Relaxed structures: Sn2In2Te5

The Sn and In atoms of Sn2In2Te5 were arranged in different patterns on the sites that they share. All patterns used one cell of 18 atoms with 8 of these sites, and the atoms and the lattice relaxed.

Sn2In2Te5 (P-3m1), P-3m1 order with 29% unlike pairs, relaxed in r2SCAN+rVV10 (VASP):
{"group": "P-3m1", "cell": {"a": 4.351, "c": 17.431}, "sites": [["In", "2c", 0, 0, 0.3267], ["Sn", "2d", "1/3", "2/3", 0.1082], ["Te", "1a", 0, 0, 0], ["Te", "2d", "1/3", "2/3", 0.4088], ["Te", "2d", "1/3", "2/3", 0.787]]}

Sn2In2Te5 (P-3m1), P-3m1 order with 29% unlike pairs, relaxed in rev-vdW-DF2 (VASP):
{"group": "P-3m1", "cell": {"a": 4.383, "c": 17.168}, "sites": [["In", "2c", 0, 0, 0.3329], ["Sn", "2d", "1/3", "2/3", 0.1106], ["Te", "1a", 0, 0, 0], ["Te", "2d", "1/3", "2/3", 0.4183], ["Te", "2d", "1/3", "2/3", 0.7828]]}

Sn2In2Te5 (P3m1), P3m1 order with 36% unlike pairs, relaxed in rev-vdW-DF2 (VASP):
{"group": "P3m1", "cell": {"a": 4.367, "c": 34.613}, "sites": [["In", "1a", 0, 0, 0.1665], ["In", "1a", 0, 0, 0.334], ["In", "1a", 0, 0, 0.6647], ["In", "1c", "2/3", "1/3", 0.9462], ["Sn", "1a", 0, 0, 0.8344], ["Sn", "1b", "1/3", "2/3", 0.0553], ["Sn", "1b", "1/3", "2/3", 0.5544], ["Sn", "1c", "2/3", "1/3", 0.4445], ["Te", "1a", 0, 0, 0.4996], ["Te", "1a", 0, 0, 0.999], ["Te", "1b", "1/3", "2/3", 0.2088], ["Te", "1b", "1/3", "2/3", 0.3915], ["Te", "1b", "1/3", "2/3", 0.7076], ["Te", "1b", "1/3", "2/3", 0.8995], ["Te", "1c", "2/3", "1/3", 0.107], ["Te", "1c", "2/3", "1/3", 0.2914], ["Te", "1c", "2/3", "1/3", 0.6076], ["Te", "1c", "2/3", "1/3", 0.788]]}

Sn2In2Te5 (P3m1), P3m1 order with 21% unlike pairs, relaxed in r2SCAN+rVV10 (VASP):
{"group": "P3m1", "cell": {"a": 4.327, "c": 35.015}, "sites": [["In", "1a", 0, 0, 0.162], ["In", "1a", 0, 0, 0.6649], ["In", "1a", 0, 0, 0.8368], ["In", "1c", "2/3", "1/3", 0.945], ["Sn", "1a", 0, 0, 0.3352], ["Sn", "1b", "1/3", "2/3", 0.0521], ["Sn", "1b", "1/3", "2/3", 0.5556], ["Sn", "1c", "2/3", "1/3", 0.4464], ["Te", "1a", 0, 0, 0.5045], ["Te", "1a", 0, 0, 0.9958], ["Te", "1b", "1/3", "2/3", 0.203], ["Te", "1b", "1/3", "2/3", 0.3977], ["Te", "1b", "1/3", "2/3", 0.7068], ["Te", "1b", "1/3", "2/3", 0.8962], ["Te", "1c", "2/3", "1/3", 0.1027], ["Te", "1c", "2/3", "1/3", 0.2896], ["Te", "1c", "2/3", "1/3", 0.6097], ["Te", "1c", "2/3", "1/3", 0.796]]}

Sn2In2Te5 (P3m1), P3m1 order with 21% unlike pairs, relaxed in rev-vdW-DF2 (VASP):
{"group": "P3m1", "cell": {"a": 4.368, "c": 34.449}, "sites": [["In", "1a", 0, 0, 0.1641], ["In", "1a", 0, 0, 0.6679], ["In", "1a", 0, 0, 0.8341], ["In", "1c", "2/3", "1/3", 0.9435], ["Sn", "1a", 0, 0, 0.3329], ["Sn", "1b", "1/3", "2/3", 0.0524], ["Sn", "1b", "1/3", "2/3", 0.5571], ["Sn", "1c", "2/3", "1/3", 0.4461], ["Te", "1a", 0, 0, 0.5049], ["Te", "1a", 0, 0, 0.9955], ["Te", "1b", "1/3", "2/3", 0.2067], ["Te", "1b", "1/3", "2/3", 0.3959], ["Te", "1b", "1/3", "2/3", 0.7115], ["Te", "1b", "1/3", "2/3", 0.8934], ["Te", "1c", "2/3", "1/3", 0.104], ["Te", "1c", "2/3", "1/3", 0.2858], ["Te", "1c", "2/3", "1/3", 0.6126], ["Te", "1c", "2/3", "1/3", 0.7916]]}

Sn2In2Te5 (P-3m1), P-3m1 order with 0% unlike pairs, relaxed in r2SCAN+rVV10 (VASP):
{"group": "P-3m1", "cell": {"a": 4.318, "c": 34.889}, "sites": [["In", "2c", 0, 0, 0.3394], ["In", "2d", "1/3", "2/3", 0.5526], ["Sn", "2c", 0, 0, 0.1649], ["Sn", "2d", "1/3", "2/3", 0.0543], ["Te", "1a", 0, 0, 0], ["Te", "1b", 0, 0, 0.5], ["Te", "2d", "1/3", "2/3", 0.2109], ["Te", "2d", "1/3", "2/3", 0.3987], ["Te", "2d", "1/3", "2/3", 0.702], ["Te", "2d", "1/3", "2/3", 0.8952]]}

Sn2In2Te5 (P-3m1), P-3m1 order with 0% unlike pairs, relaxed in rev-vdW-DF2 (VASP):
{"group": "P-3m1", "cell": {"a": 4.35, "c": 34.556}, "sites": [["In", "2c", 0, 0, 0.3372], ["In", "2d", "1/3", "2/3", 0.5534], ["Sn", "2c", 0, 0, 0.1678], ["Sn", "2d", "1/3", "2/3", 0.0553], ["Te", "1a", 0, 0, 0], ["Te", "1b", 0, 0, 0.5], ["Te", "2d", "1/3", "2/3", 0.2152], ["Te", "2d", "1/3", "2/3", 0.3968], ["Te", "2d", "1/3", "2/3", 0.7057], ["Te", "2d", "1/3", "2/3", 0.8927]]}
